Relaxed structures: NaSrTa2O6

One point defect at a time was put into NaSrTa2O6: O vacancy (site 3 of 3); Ta vacancy; H interstitial. The perfect cell has 30 atoms. Its lattice was held, and the atoms relaxed.

A neutral Ta vacancy in NaSrTa2O6 (Cmmm), 30-atom cell, relaxed in r2SCAN:
29
Lattice="3.9618 -3.9689 4.0067 3.9618 3.9689 4.0067 -7.9237 0 4.0067" pbc="T T T"
Na 0 0 0
O -1.721 0.03 1.881
Ta 1.981 -1.984 2.003
Na 0.296 0.357 3.392
O -1.981 -1.984 4.007
O 1.863 -1.672 4
Sr 3.962 0 4.007
O -1.981 1.984 4.007
Sr -4.17 0.144 4.139
O 1.918 1.773 4.174
O -6.199 -0.15 5.626
O -1.643 -0.031 5.836
O 3.777 -1.652 5.945
O -0.024 -2.426 5.956
Ta -1.95 -2.027 5.993
Ta 1.953 -1.903 5.985
O -3.956 -1.667 6.006
O 3.956 1.667 6.014
Ta -1.953 1.903 6.036
Ta 1.95 2.027 6.028
O -3.777 1.652 6.075
O 0.024 2.426 6.064
O 1.643 0.031 6.184
O 6.199 0.15 6.395
O -1.918 -1.773 7.847
Sr 4.17 -0.144 7.881
O -1.863 1.672 8.02
Na -0.296 -0.357 8.628
O 1.721 -0.03 10.139

A neutral Ta vacancy in NaSrTa2O6 (Cmmm), 30-atom cell, relaxed in PBEsol:
29
Lattice="3.9564 -3.9616 3.9992 3.9564 3.9616 3.9992 -7.9127 0 3.9992" pbc="T T T"
Na 0 0 0
O -1.716 0.033 1.881
Ta 1.978 -1.981 2
Na 0.291 0.34 3.417
O -1.978 -1.981 3.999
O 1.869 -1.674 3.994
Sr 3.956 0 3.999
O -1.978 1.981 3.999
Sr -4.184 0.149 4.133
O 1.922 1.781 4.155
O -6.194 -0.144 5.617
O -1.628 -0.03 5.83
O -0.022 -2.425 5.946
O 3.781 -1.624 5.937
Ta -1.947 -2.007 5.983
Ta 1.954 -1.911 5.978
O -3.948 -1.655 5.99
O 3.948 1.655 6.008
Ta -1.954 1.911 6.02
Ta 1.947 2.007 6.015
O -3.781 1.624 6.06
O 0.022 2.425 6.052
O 1.628 0.03 6.168
O 6.194 0.144 6.381
O -1.922 -1.781 7.842
Sr 4.184 -0.149 7.865
O -1.869 1.674 8.004
Na -0.291 -0.34 8.581
O 1.716 -0.033 10.116

A neutral H interstitial in NaSrTa2O6 (Cmmm), 30-atom cell, relaxed in r2SCAN:
31
Lattice="3.9618 -3.9689 4.0067 3.9618 3.9689 4.0067 -7.9237 0 4.0067" pbc="T T T"
O 1.833 -0.02 1.871
O -1.834 -0.033 1.95
Na 3.962 -3.45 4.007
O 1.959 -1.902 4
Sr -3.96 -0.065 3.985
Na -0.002 -0.026 4.034
Sr 3.962 0.092 4.007
O 1.708 1.712 4
O -1.915 1.956 4.003
H 3.962 2.546 4.007
O -3.943 1.617 5.819
O 3.972 -1.77 5.931
O -1.793 -0.036 5.928
O 0 -2.245 6.01
Ta -1.995 -1.995 6.018
Ta 1.995 -1.995 6.003
Ta -1.981 1.952 6.036
Ta 1.981 1.952 5.984
Ta 5.882 2.012 5.964
O 0 2.209 6.01
O -3.972 -1.77 6.089
O 1.793 -0.036 6.092
Ta -5.882 2.012 6.056
O 3.943 1.617 6.201
O -1.959 -1.902 8.02
Sr 3.96 -0.065 8.035
Na 0.002 -0.026 7.986
O -1.708 1.712 8.02
O 1.915 1.956 8.017
O -1.833 -0.02 10.149
O 1.834 -0.033 10.07

A neutral H interstitial in NaSrTa2O6 (Cmmm), 30-atom cell, relaxed in PBEsol:
31
Lattice="3.9564 -3.9616 3.9992 3.9564 3.9616 3.9992 -7.9127 0 3.9992" pbc="T T T"
O -1.823 -0.03 1.943
O 1.825 -0.013 1.866
Na 3.956 -3.467 3.999
O 1.954 -1.893 3.99
Sr -3.957 -0.068 3.979
Na -0.002 -0.03 4.02
Sr 3.956 0.089 3.999
O 1.705 1.711 3.996
O -1.913 1.958 3.995
H 3.956 2.511 3.999
O -3.935 1.606 5.807
O 3.969 -1.754 5.925
O -1.784 -0.034 5.916
O 0 -2.25 5.999
Ta -1.992 -1.991 6.008
Ta 1.992 -1.991 5.99
Ta -1.977 1.948 6.022
Ta 1.977 1.948 5.975
Ta -5.873 2.008 6.047
Ta 5.873 2.008 5.951
O 0 2.221 5.999
O -3.969 -1.754 6.073
O 1.784 -0.034 6.082
O 3.935 1.606 6.191
O -1.954 -1.893 8.007
Sr 3.957 -0.068 8.018
Na 0.002 -0.03 7.977
O -1.705 1.711 8.002
O 1.913 1.958 8.002
O -1.825 -0.013 10.132
O 1.823 -0.03 10.054
